Relaxed surfaces of MgHfO3 (R-3)

Miller indices refer to the conventional cell with roughly a = 5.3 Å, c = 14.2 Å. A slab's termination, or an adsorbate's site, needn't be the most stable one. Unless it was free, the lattice is the bulk crystal's, which may come from another functional.

A (11-20) slab (8 Hf, 8 Mg and 24 O atoms), relaxed in r2SCAN+rVV10:
40
Lattice="5.5951 0 0 0.5901 7.6785 0 0 0 25.0557" pbc="T T F"
O 0.229 2.013 7.589
O 3.865 4.617 7.862
O 2.367 6.867 7.888
Mg 4.312 2.791 8.535
Hf 4.281 6.409 8.547
Hf 1.534 1.071 8.562
Mg 1.969 4.897 8.63
O 3.657 0.784 9.051
O 2.183 3.013 9.374
O 5.947 5.735 9.581
O 3.263 5.83 10.222
O 0.834 0.779 10.41
O 4.977 3.076 10.472
Mg 4.446 1.111 11.104
Hf 1.398 2.721 11.201
Hf 4.8 4.922 11.222
Mg 1.638 6.592 11.227
O 1.195 4.597 11.954
O 5.272 6.901 12.005
O 2.906 1.893 12.229
O 0.187 1.946 12.827
O 4.006 4.616 13.051
O 2.488 6.921 13.101
Mg 2.045 4.926 13.829
Hf 4.478 6.596 13.833
Hf 1.695 1.119 13.855
Mg 4.241 2.729 13.951
O 3.71 0.764 14.584
O 2.259 3.061 14.646
O 6.015 5.688 14.833
O 3.331 5.783 15.474
O 0.909 0.826 15.681
O 5.03 3.055 16.005
Mg 1.714 6.621 16.426
Mg 4.376 1.048 16.52
Hf 1.559 2.768 16.494
Hf 4.997 5.109 16.509
O 1.316 4.651 17.167
O 5.413 6.901 17.194
O 2.864 1.826 17.467

A (11-20) slab (12 Hf, 12 Mg and 36 O atoms), relaxed in r2SCAN+rVV10 with the first 22 atoms held:
60
Lattice="5.5951 0 0 0.5901 7.6785 0 0 0 30.3475" pbc="T T F"
O 2.919 1.93 12.264
O 0.174 1.91 12.792
O 3.998 4.626 13.038
O 2.497 6.929 13.077
Hf 1.688 1.1 13.851
Mg 4.183 2.727 13.851
Mg 2.002 4.952 13.851
Hf 4.497 6.578 13.851
O 3.688 0.75 14.625
O 2.187 3.052 14.664
O 6.011 5.769 14.91
O 3.266 5.749 15.438
O 0.906 0.787 15.684
O 5 3.089 15.723
Mg 4.504 1.112 16.497
Hf 1.405 2.739 16.497
Hf 4.781 4.94 16.497
Mg 1.681 6.566 16.497
O 1.185 4.589 17.27
O 5.28 6.892 17.31
O 2.919 1.93 17.556
O 0.174 1.91 18.084
O 0.233 2.026 7.592
O 3.868 4.625 7.863
O 2.376 6.882 7.879
Mg 4.317 2.8 8.541
Hf 4.285 6.421 8.537
Hf 1.541 1.084 8.562
Mg 1.976 4.907 8.636
O 3.663 0.794 9.058
O 2.187 3.023 9.384
O 5.95 5.749 9.579
O 3.261 5.84 10.212
O 0.846 0.785 10.406
O 4.982 3.087 10.475
Mg 4.458 1.114 11.113
Hf 1.396 2.73 11.209
Hf 4.798 4.94 11.214
Mg 1.642 6.599 11.226
O 1.187 4.603 11.963
O 5.273 6.905 12.014
O 4.005 4.613 18.334
O 2.496 6.915 18.384
Hf 1.697 1.109 19.138
Mg 2.041 4.919 19.121
Hf 4.48 6.578 19.133
Mg 4.229 2.726 19.235
O 3.705 0.752 19.873
O 2.247 3.055 19.942
O 6.017 5.678 20.136
O 3.328 5.768 20.768
O 0.905 0.816 20.963
O 5.025 3.045 21.29
Mg 1.707 6.611 21.711
Mg 4.371 1.039 21.807
Hf 1.551 2.755 21.785
Hf 4.993 5.097 21.811
O 1.307 4.636 22.468
O 5.409 6.893 22.485
O 2.86 1.813 22.755
